Relaxed surfaces of NbCu3Te4 (P-43m)

Miller indices refer to the conventional cell with roughly a = 5.9 Å. A slab's termination, or an adsorbate's site, needn't be the most stable one. Unless it was free, the lattice is the bulk crystal's, which may come from another functional.

A (110) slab (15 Cu, 5 Nb and 20 Te atoms), relaxed in r2SCAN+rVV10 with the first 12 atoms held:
40
Lattice="5.9207 0 0 0 8.3732 0 0 0 35.8539" pbc="T T F"
Te 1.53 0 15.763
Cu 0 2.093 15.834
Cu 0 6.28 15.834
Te 1.53 4.187 15.904
Nb 0 0 17.927
Cu 2.96 0 17.927
Te 4.391 2.164 17.927
Te 4.391 6.209 17.927
Te 1.53 4.187 19.95
Cu 0 2.093 20.02
Cu 0 6.28 20.02
Te 1.53 0 20.091
Te 1.554 0.021 7.394
Cu 0.144 1.986 7.869
Te 4.393 6.23 9.534
Cu 2.953 0.011 9.578
Te 4.346 2.207 9.64
Nb 5.914 8.354 9.573
Te 1.517 4.197 11.578
Cu 5.878 6.285 11.646
Cu 0.016 2.08 11.672
Te 1.524 8.356 11.744
Cu 2.954 4.186 13.737
Nb 5.913 4.191 13.745
Te 4.386 2.021 13.752
Te 4.379 6.352 13.757
Te 4.386 2.021 22.102
Cu 2.954 4.186 22.116
Nb 5.913 4.191 22.108
Te 4.379 6.352 22.097
Te 1.524 8.356 24.11
Cu 0.016 2.08 24.182
Cu 5.878 6.285 24.208
Te 1.517 4.197 24.276
Te 4.346 2.207 26.213
Cu 2.953 0.011 26.276
Te 4.393 6.23 26.32
Nb 5.914 8.354 26.281
Cu 0.144 1.986 27.985
Te 1.554 0.021 28.46
